Relaxed surfaces of Hf3Te4 (P63/m)

Miller indices refer to the conventional cell with roughly a = 10.9 Å, c = 3.9 Å. A slab's termination, or an adsorbate's site, needn't be the most stable one. Unless it was free, the lattice is the bulk crystal's, which may come from another functional.

A (0001) slab (18 Hf and 24 Te atoms), relaxed in r2SCAN:
42
Lattice="10.9447 0 0 -5.4724 9.4784 0 0 0 24.8665" pbc="T T F"
Te -1.528 3.767 7.026
Te 2.974 6.272 7.026
Te -1.446 8.918 7.026
Te 5.472 3.159 7.407
Hf 1.041 4.548 8.052
Hf -2.054 6.303 8.052
Hf 1.013 8.106 8.052
Hf 4.846 1.151 9.399
Hf 7.525 3.622 9.399
Hf 4.046 4.706 9.399
Te 7.708 0.622 9.507
Te 2.157 2.492 9.507
Te 6.552 6.364 9.507
Te 0 6.319 9.79
Te 5.472 3.159 11.417
Te -1.283 3.251 11.359
Te 3.298 6.742 11.359
Te -2.016 8.964 11.359
Hf 1.392 4.553 11.463
Hf -2.225 5.996 11.463
Hf 0.833 8.408 11.463
Hf 4.639 1.071 13.403
Hf 7.698 3.482 13.403
Hf 4.08 4.925 13.403
Te 0 6.319 13.449
Te 7.488 0.515 13.507
Te 2.174 2.736 13.507
Te 6.755 6.227 13.507
Te 5.472 3.159 15.077
Te -1.08 3.114 15.36
Te 3.315 6.986 15.36
Te -2.235 8.856 15.36
Hf 1.426 4.773 15.468
Hf -2.052 5.857 15.468
Hf 0.626 8.327 15.468
Hf 4.459 1.373 16.814
Hf 7.526 3.175 16.814
Hf 4.432 4.93 16.814
Te 0 6.319 17.459
Te 6.918 0.56 17.841
Te 2.498 3.207 17.841
Te 7 5.711 17.841

A (10-10) slab (12 Hf and 16 Te atoms), relaxed in r2SCAN with the first 13 atoms held:
28
Lattice="3.9466 0 0 0 10.9447 0 0 0 32.3943" pbc="T T F"
Te 0.987 0 11.837
Te 0.987 4.181 11.922
Hf 2.96 2.105 12.155
Hf 0.987 6.8 13.333
Hf 2.96 9.617 13.501
Hf 0.987 3.368 14.678
Te 2.96 1.291 14.912
Te 2.96 5.472 14.997
Te 0.987 8.781 15.416
Hf 0.987 6.249 16.978
Te 0.987 3.455 17.652
Te 2.96 7.49 18.66
Hf 2.96 4.696 19.334
Hf 0.987 0.436 7.874
Te 0.987 8.704 8.05
Te 2.96 2.059 9.181
Hf 2.96 10.119 9.825
Te 2.96 7.608 11.428
Te 2.96 2.232 21.077
Te 0.987 9.801 21.202
Te 0.987 5.576 21.3
Hf 2.96 7.692 21.608
Hf 0.987 1.254 22.936
Hf 2.96 4.356 23.035
Hf 0.987 8.99 23.879
Te 2.96 6.949 24.427
Te 2.96 -0.001 24.746
Te 0.987 3.379 24.852

A (21-31) slab (24 Hf and 32 Te atoms), relaxed in r2SCAN with the first 22 atoms held:
56
Lattice="11.6346 0 0 2.4704 13.266 0 0 0 25.7431" pbc="T T F"
Te 6.587 3.373 10.949
Hf 8.043 0.904 11.165
Hf 12.37 9.099 11.196
Te 12.432 11.998 11.324
Te 2.805 3.587 11.766
Hf 4.724 1.415 11.926
Hf 2.866 6.486 11.894
Te 8.65 12.212 12.142
Te 3.364 9.281 12.345
Te 4.73 13.051 12.278
Hf 11.79 4.159 12.805
Hf 11.272 0.758 12.938
Te 10.534 8.902 13.398
Te 9.168 5.132 13.465
Te 5.248 5.971 13.601
Hf 6.704 3.502 13.817
Hf 11.032 11.697 13.849
Te 8.622 1.33 13.977
Te 1.466 6.184 14.419
Hf 13.162 9.084 14.547
Hf 3.385 4.012 14.578
Te 4.841 1.544 14.795
Te 1.82 4.001 7.92
Te 11.591 0.034 8.017
Hf 5.045 12.53 8.013
Te 7.823 0.579 8.186
Te 2.097 9.419 8.47
Hf 11.783 11.552 8.747
Te 4.346 1.196 8.866
Hf 2.206 6.606 8.96
Te 9.888 9.626 9.34
Te 6.102 10.373 9.255
Hf 8.457 12.091 9.441
Hf 4.143 4.013 9.492
Te 4.887 6.707 9.652
Hf 1.613 1.504 9.982
Hf 3.46 11.556 10.188
Te 10.574 2.516 10.778
Te 11.784 6.323 10.802
Te 13.748 11.86 14.941
Te 0.853 2.4 14.965
Hf 10.438 6.626 15.555
Hf 9.814 3.413 15.761
Te 9.011 11.475 16.091
Hf 7.284 0.903 16.251
Hf 5.441 6.092 16.302
Te 4.01 8.557 16.403
Te 7.796 7.81 16.488
Hf 11.692 11.576 16.783
Te 7.082 3.721 16.877
Hf 2.115 6.631 16.996
Te 11.801 8.764 17.273
Te 3.604 4.337 17.557
Te 11.471 4.883 17.726
Hf 8.853 5.653 17.73
Te 9.607 0.915 17.823

A (20-21) slab (24 Hf and 32 Te atoms), relaxed in r2SCAN with the first 19 atoms held:
56
Lattice="10.9447 0 0 5.4724 12.3346 0 0 0 27.7654" pbc="T T F"
Te 8.781 2.314 11.727
Hf 3.368 1.747 12.199
Hf 7.577 10.88 12.297
Te 13.108 10.314 12.769
Hf 6.8 0.714 13.06
Te 3.455 6.558 13.328
Te 5.472 3.255 13.511
Te 12.236 3.19 13.565
Hf 6.249 6.04 13.76
Hf 4.696 9.113 13.769
Te 5.472 11.899 14.017
Te 9.653 11.963 13.963
Te 7.49 8.595 14.2
Hf 9.617 2.105 14.469
Te 8.781 4.839 14.759
Hf 3.368 4.273 15.231
Hf 2.105 1.071 15.33
Te 7.636 0.504 15.802
Hf 6.8 3.239 16.092
Te 7.253 10.131 7.412
Te 8.715 0.097 8.514
Hf 4.629 10.112 8.663
Te 13.642 8.115 8.95
Hf 8.782 11.44 9.616
Hf 7.671 8.677 9.759
Te 3.564 4.123 10.142
Hf 12.533 10.657 10.081
Te 5.539 0.813 10.288
Te 1.251 0.756 10.533
Hf 4.666 6.634 10.841
Te 10.124 9.231 10.812
Hf 6.187 3.583 10.933
Te 7.49 6.063 10.978
Te 5.458 9.368 11.15
Hf 15.074 11.918 11.355
Te 5.504 5.787 16.439
Te 14.448 9.091 16.433
Te 12.329 5.7 16.832
Hf 6.297 8.602 16.94
Hf 15.679 11.699 16.905
Te 10.995 2.187 16.984
Te 4.122 2.185 17.056
Te 7.587 11.125 17.162
Hf 9.574 4.69 17.589
Te 8.736 7.338 18.015
Hf 3.678 6.752 18.249
Hf 2.061 3.541 18.647
Te 7.58 3.052 18.877
Hf 6.606 5.748 18.953
Hf 6.049 11.114 19.481
Hf 10.224 1.806 19.573
Te 14.268 11.7 19.55
Te 5.5 8.321 19.849
Te 4.118 4.742 20.178
Te 10.826 4.521 20.267
Te 1.858 1.094 20.44

A (12-31) slab (24 Hf and 32 Te atoms), relaxed in r2SCAN with the first 26 atoms held:
56
Lattice="11.6346 0 0 -2.4704 13.266 0 0 0 27.3589" pbc="T T F"
Te 6.386 9.886 11.901
Hf 5.511 1.261 11.981
Te -1.466 10.699 12.132
Hf 6.27 12.752 12.09
Te -0.238 7.024 12.175
Hf 9.56 4.819 12.326
Hf 8.768 8.169 12.381
Te 6.932 5.963 12.531
Hf 0.424 0.236 12.616
Te 8.16 2.288 12.574
Hf 1.183 11.726 12.726
Te 0.307 3.101 12.805
Te 4.227 3.22 13.647
Te 3.806 12.365 13.712
Hf 6.85 3.859 14.633
Te 7.725 12.484 14.554
Hf 10.079 2.083 14.742
Te 2.343 0.031 14.785
Te 1.101 9.622 14.828
Hf -0.736 7.416 14.978
Hf -1.528 10.766 15.033
Te 9.499 4.886 15.227
Te 8.27 8.561 15.184
Hf 1.763 2.833 15.269
Hf 4.992 1.058 15.378
Te 1.646 5.699 15.458
Te 6.637 10.51 7.552
Te -0.623 11.238 8.309
Te 10.319 4.377 9.403
Te 9.051 8.06 9.356
Te 5.882 3.581 9.547
Hf 5.013 10.581 9.677
Hf 1.707 11.955 9.74
Te 4.338 13.244 9.661
Hf 8.408 2.417 9.914
Hf 8.273 10.852 9.885
Hf 7.85 5.547 9.971
Te 10.648 0.451 10.103
Hf -0.126 9.293 10.26
Te 2.628 9.459 10.745
Te 2.863 0.749 11.053
Te 7.64 1.57 16.306
Te 5.405 6.126 16.614
Hf 8.159 6.292 17.098
Te -0.145 1.868 17.256
Hf 0.183 10.038 17.388
Hf -0.376 13.168 17.445
Hf -0.24 4.733 17.474
Hf 6.326 3.63 17.619
Te 3.695 2.341 17.698
Hf 3.02 5.004 17.682
Te 2.15 12.004 17.812
Te -1.019 7.525 18.003
Te 9.348 11.208 17.956
Te 8.655 4.347 19.049
Te 1.396 5.075 19.807

A (12-31) slab (36 Hf and 48 Te atoms), relaxed in r2SCAN with the first 26 atoms held:
84
Lattice="11.6346 0 0 -2.4704 13.266 0 0 0 32.6641" pbc="T T F"
Hf 6.85 3.859 14.633
Te 7.725 12.484 14.554
Hf 10.079 2.083 14.742
Te 2.343 0.031 14.785
Te 1.101 9.622 14.828
Hf -0.736 7.416 14.978
Hf -1.528 10.766 15.033
Te 9.499 4.886 15.227
Te 8.27 8.561 15.184
Hf 1.763 2.833 15.269
Hf 4.992 1.058 15.378
Te 1.646 5.699 15.458
Te 5.566 5.818 16.299
Te 7.615 1.696 16.365
Te -0.1 1.815 17.206
Hf 8.188 6.457 17.286
Te 3.682 2.628 17.437
Hf -0.217 4.681 17.395
Te 2.44 12.219 17.48
Hf 0.603 10.014 17.631
Hf 2.282 0.098 17.686
Te -2.025 11.158 17.837
Hf 3.102 5.431 17.922
Te -0.797 7.483 17.879
Hf 6.331 3.655 18.031
Te 2.985 8.296 18.11
Te 6.494 10.367 7.656
Te -0.709 11.225 8.297
Te 9.033 8.037 9.332
Te 10.245 4.359 9.372
Te 4.268 13.246 9.532
Te 5.81 3.574 9.674
Hf 1.629 11.986 9.654
Hf 4.981 10.575 9.857
Hf 8.163 10.806 9.932
Hf 8.353 2.399 9.974
Hf 7.799 5.551 10.017
Te 10.622 0.447 10.077
Hf -0.23 9.337 10.319
Te 2.516 9.555 10.865
Te 2.817 0.764 11.008
Hf 5.494 1.323 11.836
Hf 6.147 12.699 11.91
Te 6.425 9.813 12.058
Te -0.185 6.995 12.18
Te -1.615 10.738 12.195
Hf 9.529 4.759 12.262
Hf 8.806 8.085 12.297
Hf 0.39 0.274 12.622
Te 6.906 5.983 12.612
Hf 1.105 11.687 12.593
Te 8.129 2.216 12.671
Te 0.309 3.107 12.807
Te 4.24 3.212 13.623
Te 3.726 12.4 13.594
Te 8.94 4.302 19.041
Te 6.984 8.38 19.07
Te 1.237 4.407 19.857
Te 5.052 5.298 19.993
Hf 1.155 7.24 20.043
Te 6.275 1.531 20.052
Hf 9.605 9.093 20.072
Hf 3.651 2.755 20.402
Hf 1.904 12.695 20.367
Te 1.731 0.519 20.485
Te 0.69 10.042 20.469
Te 4.284 10.967 20.606
Hf 7.686 6.191 20.828
Hf 4.563 8.081 20.754
Te 10.364 6.75 21.656
Te 8.194 11.225 21.799
Hf -0.695 11.443 22.345
Hf 5.381 1.963 22.647
Te 2.559 7.067 22.587
Hf 4.828 5.115 22.69
Hf 2.547 9.974 22.732
Hf 5.729 10.205 22.807
Te 7.37 3.94 22.99
Hf 9.081 8.794 23.01
Te 6.442 7.534 23.132
Te 2.935 3.155 23.292
Te 1.677 12.743 23.332
Te -0.216 9.555 24.368
Te 4.216 10.413 25.008

A (10-11) slab (18 Hf and 24 Te atoms), relaxed in r2SCAN with the first 14 atoms held:
42
Lattice="10.9447 0 0 5.4724 10.2672 0 0 0 25.3229" pbc="T T F"
Te 10.945 9.247 11.143
Te 6.764 9.169 11.176
Hf 15.089 7.866 11.718
Te 3.455 2.19 11.944
Hf 6.249 1.568 12.203
Hf 7.577 6.624 12.235
Te 13.108 5.943 12.519
Te 8.781 0.125 12.804
Hf 4.696 4.501 13.12
Hf 8.84 9.711 13.087
Te 7.49 3.878 13.379
Hf 12.273 8.47 13.604
Te 9.653 7.166 14.147
Te 5.472 7.089 14.18
Te 6.957 7.377 7.173
Te 11.04 7.9 7.401
Te 3.476 0.843 8.208
Te 13.49 4.777 8.301
Hf 4.472 6.763 8.495
Hf 6.109 0.066 8.743
Hf 7.508 5.323 8.961
Te 14.294 9.178 9.189
Hf 8.875 8.281 9.337
Te 7.401 2.493 9.478
Hf 4.578 3.058 9.588
Hf 12.426 7.067 9.865
Te 9.776 5.745 10.474
Te 5.46 5.558 10.704
Te 5.484 0.51 14.619
Te 1.169 0.323 14.849
Hf 14.936 9.269 15.458
Hf 6.366 3.01 15.735
Te 3.544 3.575 15.845
Hf 7.542 8.054 15.986
Te 13.068 7.157 16.134
Hf 3.437 0.745 16.362
Hf 4.835 6.002 16.58
Hf 11.945 9.572 16.827
Te 8.4 1.291 17.022
Te 7.469 5.225 17.115
Te 5.377 8.435 17.922
Te 9.46 8.958 18.15

A (11-21) slab (24 Hf and 32 Te atoms), relaxed in r2SCAN with the first 23 atoms held:
56
Lattice="11.6346 0 0 -3.8092 10.9933 0 0 0 28.5931" pbc="T T F"
Te -0.238 5.26 11.911
Te 6.932 4.144 12
Te 6.386 8.103 12.335
Te 4.227 1.213 12.421
Hf 8.768 6.321 12.386
Te -1.466 8.836 12.756
Hf 6.27 10.838 13.21
Hf 6.85 1.595 13.533
Hf 1.183 9.69 13.579
Hf 1.763 0.446 13.902
Te 9.499 2.448 14.356
Hf -0.736 4.963 14.726
Te 3.806 10.071 14.691
Te 1.646 3.181 14.777
Te 1.101 7.14 15.112
Te 8.27 6.025 15.201
Te 7.725 9.984 15.536
Te 5.566 3.093 15.622
Hf -1.528 8.201 15.587
Te -0.128 10.717 15.957
Hf -0.217 1.726 16.411
Hf 8.188 3.475 16.734
Hf 6.331 0.577 16.78
Te 3.146 9.725 7.795
Hf 6.933 7.985 8.03
Te 6.868 10.712 8.299
Te 9.87 3.419 8.51
Hf 8.116 1.211 8.584
Te 5.576 2.364 8.691
Te 5.046 6.175 8.729
Te -0.808 10.135 9.014
Hf 7.36 4.453 9.334
Te 9.066 6.816 9.357
Hf 5.084 8.991 9.916
Hf 1.718 10.744 10.146
Hf 8.28 9.429 10.528
Hf -0.208 7.886 10.569
Te 8.142 0.527 11.221
Te 2.47 8.23 11.379
Te 0.322 1.229 11.54
Hf 9.539 3.061 11.451
Hf 3.048 2.284 17.199
Te -0.823 4.35 17.379
Te 8.979 0.852 17.814
Hf 0.646 6.782 17.809
Te 2.436 8.886 18.422
Te -1.926 7.843 18.579
Hf -0.108 9.994 18.562
Te 2.704 4.82 18.722
Te 1.23 0.641 18.764
Te 6.656 5.056 18.835
Te 5.007 1.479 19.337
Hf 0.535 3.22 19.4
Hf 9.324 5.143 19.469
Hf 7.663 2.558 19.562
Te 9.965 3.124 21.318
